Relaxed point defects in CdSnSbP (Cc)

Each is one defect in a periodic cell, named by the atoms that it adds and removes. Nearby atoms may have rearranged, and its site needn't be the most stable one. Unless it was free, the lattice is the bulk crystal's, which may come from another functional.

In in place of one Cd atom (Cd11InP12Sb12Sn12, charge +1), relaxed in r2SCAN+rVV10:
48
Lattice="-4.2936 -8.8109 6.0653 4.2936 -8.8109 -6.0653 8.9069 -4.4055 6.0772" pbc="T T T"
Sb 4.495 -9.887 -4.51
Sn 6.895 -9.772 -3.011
Sn 2.444 -5.414 -3.029
P 2.351 -12.144 -1.528
Sb 6.778 -12.145 -1.535
Sb 2.364 -7.741 -1.496
In 0.081 -16.365 -0.029
Sn 0.308 -12.214 -0.024
Sn 9.111 -12.194 0.037
Cd 4.424 -11.868 -0.029
Sn 4.722 -7.795 0.028
Sn 0.309 -3.41 -0.031
P 0.199 -14.28 1.484
P 8.981 -14.251 1.508
Sb 4.604 -14.239 1.502
Sb 0.218 -9.868 1.492
P 4.599 -9.843 1.513
Sb 9.001 -9.837 1.526
P 0.197 -5.432 1.506
Sb 4.613 -5.432 1.524
Cd 6.686 -18.906 3.027
Cd 2.268 -14.533 3.014
Sn 6.952 -14.189 3.041
Cd 6.647 -10.12 3.03
Sn 2.563 -9.799 3.034
Cd 2.256 -5.715 3.015
Sn 6.977 -5.387 3.041
Sn -1.856 -5.344 3.001
Cd 11.003 -14.492 3.051
Sb 6.854 -16.546 4.543
P -1.936 -12.169 4.533
Sb 2.452 -12.154 4.528
Sb -1.891 -7.752 4.464
P 2.431 -7.754 4.536
Sb 6.854 -7.736 4.54
P 2.448 -16.551 4.554
P 6.842 -12.155 4.551
Cd 0.119 -11.885 6.049
Cd 4.494 -7.469 6.035
Cd 4.508 -16.289 6.054
Sn 4.805 -12.215 6.059
Cd 8.896 -11.884 6.057
Sn 0.429 -7.797 6.094
Sb 4.708 -9.851 7.548
P 4.7 -14.246 7.572
P 0.32 -9.848 7.578
Cd 6.759 -14.576 9.045
P 2.578 -12.145 10.635

In in place of one Cd atom (Cd11InP12Sb12Sn12, charge -1), relaxed in r2SCAN+rVV10:
48
Lattice="-4.2936 -8.8109 6.0653 4.2936 -8.8109 -6.0653 8.9069 -4.4055 6.0772" pbc="T T T"
Sb 4.539 -9.578 -4.848
Cd 2.3 -10.131 -3.212
Sn 6.744 -9.82 -3.096
Sn 2.478 -5.387 -2.986
Sb 6.717 -12.163 -1.553
Sb 2.35 -7.811 -1.58
P 2.326 -12.104 -1.546
Sn 9.061 -12.286 0
Cd 4.374 -11.923 -0.03
Sn 4.693 -7.865 -0.034
Cd 0.053 -7.398 -0.018
Sn 0.328 -12.03 0.078
Sn 0.272 -3.328 0.072
Sb 4.58 -5.499 1.442
Sb 4.635 -14.292 1.515
P 8.989 -14.292 1.542
P 4.607 -9.887 1.508
Sb 9.044 -9.916 1.507
P 0.18 -5.393 1.539
Sb 0.197 -9.691 1.623
P 0.265 -14.085 1.658
Cd 6.681 -10.203 3.003
Cd 2.264 -5.738 3.013
Sn 6.908 -5.538 2.999
Cd 2.328 -14.573 3.096
Sn 6.962 -14.246 3.089
Sn 2.602 -9.792 3.072
Sn -1.829 -5.462 3.153
Sb 6.935 -16.669 4.51
Sb 6.863 -7.857 4.549
P 2.472 -16.642 4.564
P -2.007 -12.167 4.575
Sb 2.507 -12.158 4.564
P 6.877 -12.191 4.585
P 2.522 -7.756 4.573
P 6.808 -3.567 4.582
Sb -1.98 -7.804 4.771
In 8.775 -19.531 5.317
Cd 4.586 -16.353 6.03
Cd 0.103 -11.893 6.004
Sn 4.845 -12.214 6.113
Sn 0.487 -7.859 6.099
Cd 4.56 -7.555 6.118
P 4.696 -14.302 7.578
P 0.264 -9.895 7.6
Sb 4.706 -9.917 7.678
Cd 2.269 -10.345 9.072
Cd 6.72 -14.5 9.163

In in place of one Cd atom (Cd11InP12Sb12Sn12, charge -3), relaxed in r2SCAN+rVV10:
48
Lattice="-4.2936 -8.8109 6.0653 4.2936 -8.8109 -6.0653 8.9069 -4.4055 6.0772" pbc="T T T"
Sb 4.621 -9.544 -4.912
Sn 6.791 -9.948 -3.128
Sn 2.56 -5.359 -2.846
P 2.451 -11.952 -1.767
Sb 6.754 -12.273 -1.57
Sb 2.323 -7.829 -1.581
P 6.823 -8.089 -1.383
P 2.182 -3.289 -1.435
Sn 0.434 -12.498 -0.197
Sn 9.141 -12.19 -0.071
Cd 4.37 -11.894 -0.097
Sn 4.664 -7.979 -0.039
Cd 0.019 -7.603 0.032
Sn 0.23 -3.353 0.137
In -0.231 -15.305 0.354
Sb 4.509 -14.297 1.443
P 8.911 -14.223 1.438
Sb 0.151 -10.025 1.405
Sb 4.571 -5.572 1.382
P 0.185 -5.513 1.5
P 4.58 -9.944 1.558
Sb 9.122 -9.889 1.568
P 0.517 -13.394 2.542
Cd 11.18 -14.39 2.678
Cd 2.312 -15.044 3.046
Sn 6.867 -14.116 2.994
Cd 6.708 -10.096 3.037
Sn 2.456 -9.908 3.011
Cd 2.271 -5.845 2.974
Sn 6.889 -5.401 2.986
Cd 6.674 -18.936 3.141
Cd -2.143 -10.024 3.091
Sn -1.747 -5.391 3.131
Sb 2.426 -12.336 4.444
Sb 6.869 -16.443 4.482
P 2.407 -7.863 4.543
P 6.85 -12.13 4.578
Sb 6.826 -7.734 4.561
Sb -2.144 -7.683 4.791
Cd 0.072 -11.927 5.972
Cd 4.624 -16.3 6.132
Sn 4.762 -12.127 6.079
Sn 0.369 -7.906 6.071
Cd 4.468 -7.564 6.088
P 4.702 -14.207 7.599
P 0.347 -9.95 7.604
Sb 4.77 -9.857 7.714
P 2.661 -12.245 10.653

In in place of one Cd atom (Cd11InP12Sb12Sn12, charge -2, atomic moments summing to 0.5 μB), relaxed in r2SCAN+rVV10:
48
Lattice="-4.2936 -8.8109 6.0653 4.2936 -8.8109 -6.0653 8.9069 -4.4055 6.0772" pbc="T T T"
Sb 4.565 -9.542 -4.902
Sn 6.744 -9.821 -3.117
Sn 2.469 -5.427 -2.981
Sb 6.723 -12.162 -1.567
P 2.335 -12.098 -1.593
Sb 2.346 -7.874 -1.591
Cd 4.362 -11.907 -0.063
Sn 9.07 -12.261 -0.016
Sn 4.691 -7.87 -0.05
Cd 0.082 -7.339 -0.025
Sn 0.298 -3.318 0.043
Sn 0.368 -11.964 0.09
Sb 4.58 -5.499 1.415
Sb 4.619 -14.289 1.473
P 8.957 -14.253 1.538
P 4.606 -9.885 1.507
Sb 9.03 -9.901 1.517
P 0.188 -5.347 1.54
Sb 0.177 -9.621 1.646
P 0.26 -14.004 1.691
Cd 11.208 -14.574 2.786
Cd 6.674 -10.184 3.015
Cd 2.268 -5.745 2.996
Sn 6.919 -5.529 2.983
Cd 2.326 -14.579 3.07
Sn 6.933 -14.233 3.108
Sn 2.594 -9.784 3.07
Sn -1.775 -5.547 3.231
Sb 6.985 -16.701 4.492
P 2.478 -16.646 4.549
P -1.997 -12.176 4.523
Sb 2.534 -12.158 4.558
P 6.893 -12.158 4.598
P 2.517 -7.752 4.583
Sb 6.857 -7.837 4.559
P 6.847 -3.559 4.595
Sb -2.137 -7.93 4.938
In 8.738 -19.422 5.345
Cd 4.627 -16.368 5.988
Cd 0.102 -11.9 5.964
Sn 4.866 -12.172 6.132
Sn 0.443 -7.87 6.072
Cd 4.554 -7.552 6.156
P 4.703 -14.303 7.536
P 0.269 -9.907 7.584
Sb 4.737 -9.905 7.74
Cd 2.262 -10.388 9.045
Cd 6.698 -14.497 9.148

In in place of one Cd atom (Cd11InP12Sb12Sn12, atomic moments summing to 0.5 μB), relaxed in r2SCAN+rVV10:
48
Lattice="-4.2936 -8.8109 6.0653 4.2936 -8.8109 -6.0653 8.9069 -4.4055 6.0772" pbc="T T T"
Sb 4.494 -9.882 -4.499
Sn 6.899 -9.782 -3.008
Sn 2.431 -5.431 -3.012
P 2.348 -12.154 -1.548
Sb 6.79 -12.146 -1.506
Sb 2.356 -7.769 -1.482
Cd 4.413 -11.873 -0.052
In 0.068 -16.366 -0.038
Sn 0.33 -12.205 0
Sn 4.717 -7.797 0.04
Sn 0.313 -3.395 -0.03
Sn 9.126 -12.19 0.06
P 0.177 -14.295 1.488
P 8.964 -14.257 1.522
Sb 4.576 -14.236 1.496
P 4.594 -9.855 1.511
Sb 0.206 -9.825 1.509
Sb 8.985 -9.818 1.55
P 0.227 -5.415 1.487
Sb 4.627 -5.413 1.525
Cd 6.687 -18.903 3.021
Cd 2.245 -14.561 3
Cd 10.993 -14.514 3.036
Sn 6.927 -14.207 3.044
Cd 6.633 -10.136 3.031
Sn 2.556 -9.797 3.031
Cd 2.27 -5.691 3.016
Sn -1.83 -5.353 2.989
Sn 6.992 -5.388 3.029
P -1.934 -12.167 4.526
Sb 2.45 -12.165 4.516
Sb -1.888 -7.747 4.486
P 2.45 -7.746 4.515
Sb 6.862 -7.738 4.538
P 2.439 -16.558 4.561
Sb 6.869 -16.556 4.565
P 6.838 -12.164 4.553
Cd 4.512 -16.294 6.042
Cd 0.12 -11.872 6.04
Cd 4.501 -7.464 6.029
Sn 4.798 -12.206 6.059
Cd 8.89 -11.872 6.056
Sn 0.447 -7.795 6.087
P 4.716 -14.244 7.556
P 0.327 -9.839 7.576
Sb 4.716 -9.84 7.551
Cd 6.759 -14.566 9.054
P 2.573 -12.148 10.61
